Relaxed structures: R-3 Ba2BiSbO6(10-14) on C2/m BaBiO3(10-1)

1 cell of Ba2BiSbO6(10-14) on 1 of BaBiO3(10-1), with [1-210] along [010]; the film is strained by +1.3% and +1.1% in the plane and −0.9% along its normal. The learned potential PET-MAD placed the film on the substrate, for up to three pairs of terminations. DFT then relaxed up to 6 Å on each side of the interface, with the rest of the substrate held and the rest of the film rigid, and the same atoms of each slab alone.

The interface (28 Ba, 22 Bi, 84 O and 6 Sb atoms), relaxed in r2SCAN+rVV10:
140
Lattice="6.1331 0 0 0 8.6556 0 0 0 56" pbc="T T F"
O 1.49 0.097 7.125
O 5.371 4.506 7.146
Bi 3.507 4.467 7.963
O 3.311 2.231 8.086
Ba 0.278 2.336 8.082
Ba 0.275 6.613 8.177
Bi 3.131 0.16 8.303
O 3.291 6.722 8.395
O 5.064 0.221 9.134
O 1.375 4.226 9.732
O 4.391 4.359 9.922
O 2.088 0.281 10.082
O 0.04 6.57 10.879
Ba 3.066 2.462 11.225
Bi 6.121 4.487 11.231
Ba 3.079 6.559 11.246
Bi 0.064 0.116 11.259
O 6.054 2.412 11.605
O 1.487 4.775 12.728
O 4.646 4.775 12.728
O 1.579 8.407 12.864
O 4.554 8.407 12.864
O 3.067 2.17 13.893
Bi 3.067 0.09 14.345
Bi 3.067 4.418 14.345
Ba 0 6.59 14.304
Ba 0 2.246 14.386
O 3.067 6.667 14.797
O 1.579 0.429 15.826
O 4.554 0.429 15.826
O 1.487 4.061 15.961
O 4.646 4.061 15.961
O 0 6.479 16.991
Bi 0 0.072 17.443
Ba 3.067 2.245 17.402
Bi 0 4.4 17.443
Ba 3.067 6.555 17.483
O 0 2.321 17.895
O 1.487 4.739 18.924
O 4.646 4.739 18.924
O 1.579 8.371 19.059
O 4.554 8.371 19.059
O 3.067 2.133 20.088
Bi 3.067 0.054 20.54
Bi 3.067 4.382 20.54
Ba 0 6.554 20.5
Ba 0 2.209 20.581
O 3.067 6.63 20.992
O 1.579 0.393 22.021
O 4.554 0.393 22.021
O 1.487 4.025 22.157
O 4.646 4.025 22.157
O 0 6.443 23.186
Bi 0 0.036 23.638
Ba 3.067 2.209 23.597
Bi 0 4.364 23.638
Ba 3.067 6.519 23.679
O 0 2.285 24.09
O 1.487 4.702 25.119
O 4.646 4.702 25.119
O 1.579 8.335 25.255
O 4.554 8.335 25.255
O 3.131 2.083 26.293
Bi 3.065 0.011 26.731
Bi 3.079 4.344 26.732
Ba 6.132 6.512 26.715
Ba 0 2.168 26.769
O 3.03 6.589 27.172
O 4.541 0.261 28.24
O 1.557 0.382 28.182
O 4.768 4.118 28.219
O 1.578 3.925 28.413
O 0.222 6.39 29.472
Bi 0.041 0.019 29.823
Ba 3.122 2.144 29.848
Bi 0.027 4.312 29.794
Ba 3.076 6.535 29.862
O 5.96 2.234 30.177
O 4.578 4.679 31.156
O 1.841 8.627 31.302
O 1.419 4.407 31.386
O 4.615 8.293 31.55
O 3.368 1.952 32.683
Sb 3.124 8.621 32.835
Ba 0.059 2.18 32.888
Bi 3.132 4.346 32.858
Ba 0.071 6.482 32.868
O 2.858 6.624 33.038
O 1.596 0.253 34.103
O 4.968 4.42 34.282
O 4.417 8.56 34.366
O 1.603 4.019 34.585
Ba 3.148 2.114 35.816
Sb 0.074 4.279 35.836
O 0.355 6.271 35.803
Ba 3.141 6.496 35.849
Bi 0.077 8.641 35.831
O 5.909 2.275 35.882
O 4.658 4.519 37.079
O 1.889 0.157 37.264
O 1.325 4.085 37.375
O 4.69 8.379 37.559
O 3.439 1.929 38.83
Ba 0.073 2.118 38.821
Bi 3.142 4.267 38.81
Ba 0.077 6.418 38.797
O 2.84 6.605 38.788
Sb 3.141 8.595 38.809
O 1.592 0.155 40.06
O 4.955 4.448 40.244
O 4.392 8.376 40.355
O 1.623 4.014 40.539
Ba 3.144 2.053 41.778
O 5.907 2.241 41.768
Sb 0.074 4.23 41.789
O 0.373 6.22 41.811
Ba 3.139 6.409 41.802
Bi 0.075 8.558 41.79
O 4.658 4.446 43.04
O 1.889 0.083 43.225
O 1.325 4.011 43.336
O 4.69 8.305 43.52
O 3.396 1.899 44.75
Ba 0.058 1.868 44.801
Bi 3.043 4.2 44.762
Ba 0.063 6.437 44.796
O 2.902 6.535 44.785
Sb 3.161 8.545 44.794
O 1.024 4.101 46.002
O 1.761 0.036 46.143
O 4.724 8.408 46.124
O 4.221 4.292 47.026
O 5.803 2.189 47.626
Sb 6.091 4.184 47.634
O 6.067 6.197 47.615
Ba 2.824 2.048 47.807
Ba 2.738 6.398 47.805
Bi 5.668 8.528 48.037
O 1.429 4.128 48.838
O 3.816 8.515 48.868

The strained slab of R-3 Ba2BiSbO6(10-14) alone (12 Ba, 6 Bi, 36 O and 6 Sb atoms), relaxed in r2SCAN+rVV10:
60
Lattice="6.1331 0 0 0 8.6556 0 0 0 30.24" pbc="T T F"
O 1.818 0.034 6.566
O 5.543 4.302 6.568
Bi 3.69 4.291 7.39
Ba 0.412 2.117 7.627
Ba 0.483 6.42 7.626
O 3.507 1.984 7.818
O 3.278 6.625 7.824
Sb 3.259 8.637 7.792
O 5.131 8.542 8.376
O 1.469 4.149 9.289
O 4.643 4.408 9.289
O 2.173 0.056 9.413
Ba 3.167 2.295 10.618
Sb 0.06 4.278 10.629
O 0.305 6.292 10.634
Ba 3.165 6.38 10.619
O 5.975 2.266 10.657
Bi 0.191 8.618 10.668
O 4.661 4.515 11.898
O 1.892 0.153 12.082
O 1.328 4.081 12.194
O 4.693 8.374 12.377
O 3.442 1.925 13.649
Ba 0.076 2.114 13.64
Bi 3.145 4.263 13.629
Ba 0.08 6.414 13.616
O 2.843 6.601 13.607
Sb 3.144 8.591 13.628
O 1.595 0.151 14.879
O 4.958 4.444 15.063
O 4.395 8.372 15.174
O 1.626 4.01 15.358
Ba 3.147 2.049 16.597
O 5.91 2.237 16.587
Sb 0.077 4.226 16.608
O 0.376 6.216 16.63
Ba 3.142 6.405 16.621
Bi 0.078 8.554 16.609
O 4.661 4.442 17.859
O 1.892 0.079 18.043
O 1.328 4.007 18.155
O 4.693 8.301 18.338
Ba 0.061 1.863 19.62
O 3.399 1.894 19.569
Bi 3.046 4.196 19.581
Ba 0.066 6.433 19.615
O 2.905 6.531 19.604
Sb 3.164 8.541 19.613
O 1.027 4.097 20.821
O 4.727 8.404 20.943
O 1.764 0.032 20.962
O 4.223 4.288 21.845
O 5.805 2.185 22.445
O 6.07 6.193 22.434
Sb 6.093 4.18 22.453
Ba 2.827 2.044 22.626
Ba 2.741 6.394 22.624
Bi 5.671 8.524 22.856
O 1.432 4.124 23.656
O 3.819 8.511 23.687

The interface (28 Ba, 22 Bi, 84 O and 6 Sb atoms), relaxed in r2SCAN+rVV10:
140
Lattice="6.1331 0 0 0 8.6556 0 0 0 56" pbc="T T F"
O 1.49 0.097 7.161
O 5.371 4.506 7.182
Bi 3.507 4.467 7.998
O 3.311 2.231 8.121
Ba 0.278 2.336 8.117
Ba 0.275 6.613 8.212
Bi 3.131 0.16 8.338
O 3.291 6.722 8.43
O 5.064 0.221 9.169
O 1.375 4.226 9.767
O 4.391 4.359 9.957
O 2.088 0.281 10.118
O 0.04 6.57 10.914
Bi 0.064 0.116 11.294
Ba 3.066 2.462 11.26
Bi 6.121 4.487 11.266
Ba 3.079 6.559 11.281
O 6.054 2.412 11.641
O 1.487 4.775 12.764
O 4.646 4.775 12.764
O 1.579 8.407 12.899
O 4.554 8.407 12.899
O 3.067 2.17 13.928
Ba 0 6.59 14.339
Bi 3.067 0.09 14.38
Ba 0 2.246 14.421
Bi 3.067 4.418 14.38
O 3.067 6.667 14.832
O 1.579 0.429 15.861
O 4.554 0.429 15.861
O 1.487 4.061 15.997
O 4.646 4.061 15.997
O 0 6.479 17.026
Ba 3.067 2.245 17.437
Bi 0 0.072 17.478
Bi 0 4.4 17.478
Ba 3.067 6.555 17.519
O 0 2.321 17.93
O 1.487 4.739 18.959
O 4.646 4.739 18.959
O 1.579 8.371 19.095
O 4.554 8.371 19.095
O 3.067 2.133 20.124
Ba 0 6.554 20.535
Bi 3.067 0.054 20.576
Ba 0 2.209 20.616
Bi 3.067 4.382 20.576
O 3.067 6.63 21.028
O 1.579 0.393 22.057
O 4.554 0.393 22.057
O 1.487 4.025 22.192
O 4.646 4.025 22.192
O 0 6.443 23.221
Ba 3.067 2.209 23.633
Bi 0 0.036 23.674
Bi 0 4.364 23.674
Ba 3.067 6.519 23.714
O 0 2.285 24.126
O 1.487 4.702 25.155
O 4.646 4.702 25.155
O 1.579 8.335 25.29
O 4.554 8.335 25.29
O 3.125 2.085 26.326
Ba 0 6.51 26.748
Bi 3.066 0.011 26.768
Ba 6.097 2.157 26.799
Bi 3.044 4.342 26.767
O 3.02 6.592 27.209
O 4.589 0.278 28.228
O 1.601 0.383 28.257
O 1.393 3.937 28.266
O 4.563 4.136 28.465
O 0.179 6.399 29.496
Bi 0.026 4.318 29.837
Bi 0.006 0.019 29.856
Ba 3.08 2.144 29.885
Ba 3.087 6.48 29.897
O 5.985 2.244 30.224
O 1.667 4.412 31.175
O 4.8 4.707 31.419
O 4.406 8.334 31.375
O 1.606 0.015 31.583
O 3.36 1.978 32.711
Ba 0.054 2.127 32.921
Bi 3.123 4.367 32.903
Ba 0.067 6.515 32.929
Sb 3.127 8.647 32.877
O 2.873 6.651 33.085
O 4.67 8.572 34.16
O 1.295 4.121 34.332
O 1.838 0.279 34.389
O 4.647 4.53 34.645
O 0.353 6.355 35.831
Bi 0.069 0.054 35.889
Ba 3.141 2.19 35.883
O 5.912 2.358 35.945
Sb 0.07 4.36 35.88
Ba 3.136 6.544 35.875
O 1.625 4.159 37.128
O 4.394 8.521 37.313
O 4.958 4.593 37.424
O 1.593 0.299 37.608
O 3.443 2.073 38.837
Ba 0.072 2.26 38.846
Sb 3.142 0.083 38.858
Bi 3.141 4.411 38.859
Ba 0.077 6.56 38.87
O 2.844 6.749 38.879
O 4.691 8.523 40.109
O 1.328 4.23 40.293
O 1.891 0.302 40.404
O 4.66 4.664 40.588
Bi 0.075 0.12 41.839
Sb 0.076 4.448 41.839
O 0.376 6.437 41.817
Ba 3.139 6.625 41.827
Ba 3.144 2.269 41.851
O 5.91 2.458 41.86
O 1.625 4.232 43.089
O 4.394 8.595 43.274
O 4.958 4.667 43.385
O 1.593 0.373 43.569
Sb 3.138 0.167 44.843
Ba 0.039 2.223 44.789
O 3.381 2.169 44.767
Bi 3.093 4.475 44.806
Ba 0.08 6.753 44.781
O 2.932 6.811 44.838
O 1.012 4.435 45.943
O 4.837 0.07 45.994
O 1.904 0.296 46.343
O 4.228 4.557 47.048
O 5.875 2.491 47.611
Sb 6.116 4.486 47.602
O 6.062 6.496 47.578
Ba 2.776 6.694 47.826
Ba 2.853 2.332 47.862
Bi 5.737 0.161 47.968
O 3.897 0.148 48.83
O 1.445 4.457 48.812

The strained slab of R-3 Ba2BiSbO6(10-14) alone (12 Ba, 6 Bi, 36 O and 6 Sb atoms), relaxed in r2SCAN+rVV10:
60
Lattice="6.1331 0 0 0 8.6556 0 0 0 30.24" pbc="T T F"
O 1.786 0.076 6.652
O 5.455 4.38 6.658
Bi 3.614 4.369 7.507
Ba 0.374 2.201 7.625
Ba 0.437 6.496 7.652
Sb 3.228 0.047 7.878
O 3.444 2.045 7.874
O 3.283 6.695 7.9
O 5.112 8.639 8.438
O 1.323 4.256 9.134
O 2.18 0.093 9.527
O 4.519 4.455 9.467
Sb 0.08 4.367 10.628
O 0.27 6.383 10.631
Bi 0.124 0.057 10.674
Ba 3.18 2.302 10.684
O 5.98 2.361 10.691
Ba 3.137 6.433 10.685
O 1.622 4.158 11.898
O 4.391 8.521 12.083
O 4.955 4.593 12.194
O 1.59 0.299 12.378
Sb 3.139 0.083 13.628
O 3.44 2.072 13.607
Ba 0.07 2.26 13.617
Bi 3.139 4.411 13.629
Ba 0.074 6.56 13.64
O 2.841 6.748 13.65
O 4.688 8.523 14.879
O 1.325 4.23 15.063
O 1.888 0.302 15.175
O 4.657 4.664 15.358
Bi 0.072 0.12 16.609
Ba 3.141 2.269 16.621
O 5.907 2.458 16.63
Sb 0.073 4.447 16.609
O 0.374 6.437 16.587
Ba 3.136 6.624 16.597
O 1.622 4.232 17.859
O 4.391 8.595 18.044
O 4.955 4.666 18.155
O 1.59 0.373 18.339
O 3.378 2.169 19.537
Sb 3.135 0.166 19.613
Ba 0.036 2.223 19.56
Bi 3.09 4.475 19.576
Ba 0.077 6.753 19.551
O 2.93 6.811 19.608
O 1.009 4.434 20.713
O 4.834 0.07 20.764
O 1.901 0.295 21.113
O 4.225 4.557 21.818
O 6.059 6.495 22.348
O 5.872 2.491 22.382
Sb 6.113 4.486 22.372
Ba 2.85 2.331 22.632
Ba 2.773 6.694 22.596
Bi 5.734 0.16 22.738
O 3.895 0.148 23.6
O 1.442 4.456 23.583

The interface (28 Ba, 22 Bi, 84 O and 6 Sb atoms), relaxed in r2SCAN+rVV10:
140
Lattice="6.1331 0 0 0 8.6556 0 0 0 56" pbc="T T F"
O 1.368 4.57 7.011
O 4.737 4.576 7.005
Bi 3.058 0.148 8.109
Ba 6.117 2.633 8.098
Bi 3.056 4.475 8.088
O 3.075 2.362 8.192
Ba 6.12 6.391 8.158
O 3.054 6.538 8.6
O 1.523 0.304 9.488
O 4.564 0.287 9.524
O 1.545 4.189 9.816
O 4.594 4.196 9.817
O 0.002 6.518 10.828
Ba 3.062 2.281 11.094
Bi 6.129 0.086 11.189
Ba 3.065 6.551 11.239
Bi 0 4.454 11.258
O 6.13 2.384 11.597
O 1.487 4.775 12.704
O 4.646 4.775 12.704
O 1.579 8.407 12.84
O 4.554 8.407 12.84
O 3.067 2.17 13.869
Bi 3.067 0.09 14.321
Bi 3.067 4.418 14.321
Ba 0 6.59 14.28
Ba 0 2.246 14.362
O 3.067 6.667 14.773
O 1.579 0.429 15.802
O 4.554 0.429 15.802
O 1.487 4.061 15.938
O 4.646 4.061 15.938
O 0 6.479 16.967
Bi 0 0.072 17.419
Ba 3.067 2.245 17.378
Bi 0 4.4 17.419
Ba 3.067 6.555 17.46
O 0 2.321 17.871
O 1.487 4.739 18.9
O 4.646 4.739 18.9
O 1.579 8.371 19.036
O 4.554 8.371 19.036
O 3.067 2.133 20.064
Bi 3.067 0.054 20.517
Bi 3.067 4.382 20.517
Ba 0 6.554 20.476
Ba 0 2.209 20.557
O 3.067 6.63 20.969
O 1.579 0.393 21.998
O 4.554 0.393 21.998
O 1.487 4.025 22.133
O 4.646 4.025 22.133
O 0 6.443 23.162
Bi 0 0.036 23.614
Ba 3.067 2.209 23.574
Bi 0 4.364 23.614
Ba 3.067 6.519 23.655
O 0 2.285 24.067
O 1.487 4.702 25.096
O 4.646 4.702 25.096
O 1.579 8.335 25.231
O 4.554 8.335 25.231
O 2.915 2.023 26.445
Ba 6.129 6.542 26.575
Bi 3.071 8.6 26.713
Ba 0.008 2.141 26.848
Bi 2.98 4.354 26.759
O 3.093 6.521 27.005
O 4.729 0.253 28
O 1.234 4.236 28.179
O 1.579 8.647 28.312
O 4.34 4.132 28.817
O 5.777 6.533 29.082
Ba 2.938 2.015 29.627
Ba 3.054 6.54 29.736
Bi 6.053 4.558 29.906
Bi 5.989 8.477 29.865
O 0.176 1.85 29.954
O 4.152 0.011 30.706
O 1.097 7.367 31.307
O 4.72 6.086 31.788
O 2.286 2.336 32.03
Bi 0.379 2.306 32.868
O 0.532 4.646 33.036
Sb 0.049 6.636 33.017
Ba 3.258 0.136 33.148
Ba 3.223 4.47 33.279
O 5.913 8.609 33.289
O 1.715 6.782 34.118
O 4.328 2.418 34.536
O 4.97 6.391 34.608
O 1.406 2.146 34.794
Ba 6.121 0.137 35.983
Sb 3.076 2.273 36.031
Ba 0.025 4.402 36.014
O 3.287 0.266 36.051
O 2.793 4.273 36.072
Bi 3.078 6.615 36.051
O 4.623 2.493 37.271
O 1.26 6.787 37.455
O 1.823 2.059 37.566
O 4.592 6.353 37.75
Ba 3.076 0.092 39.013
Bi 0.007 2.241 39.001
Ba 3.071 4.392 38.989
O 0.309 4.579 38.979
Sb 0.008 6.569 39.001
O 5.843 8.559 39.022
O 1.557 6.784 40.252
O 4.326 2.422 40.436
O 4.89 6.35 40.547
O 1.526 1.988 40.731
Ba 0.005 0.027 41.97
O 3.375 0.215 41.96
Sb 3.074 2.204 41.981
O 2.776 4.194 42.003
Ba 0.009 4.383 41.994
Bi 3.074 6.532 41.982
O 4.623 2.42 43.232
O 1.26 6.713 43.416
O 1.823 1.985 43.528
O 4.592 6.279 43.711
Bi 6.092 2.177 44.949
Ba 3.038 4.429 44.932
O 0.247 4.483 44.91
Ba 3.079 8.554 44.924
Sb 0.004 6.485 44.986
O 5.931 8.496 44.98
O 4.011 2.217 46.086
O 1.702 6.581 46.136
O 4.902 6.356 46.486
O 1.093 2.095 47.19
O 2.928 0.156 47.72
Sb 2.981 2.166 47.745
O 2.741 4.16 47.754
Ba 5.851 4.32 48.005
Ba 5.774 8.613 47.969
Bi 2.602 6.492 48.111
O 4.444 2.195 48.955
O 0.763 6.504 48.973
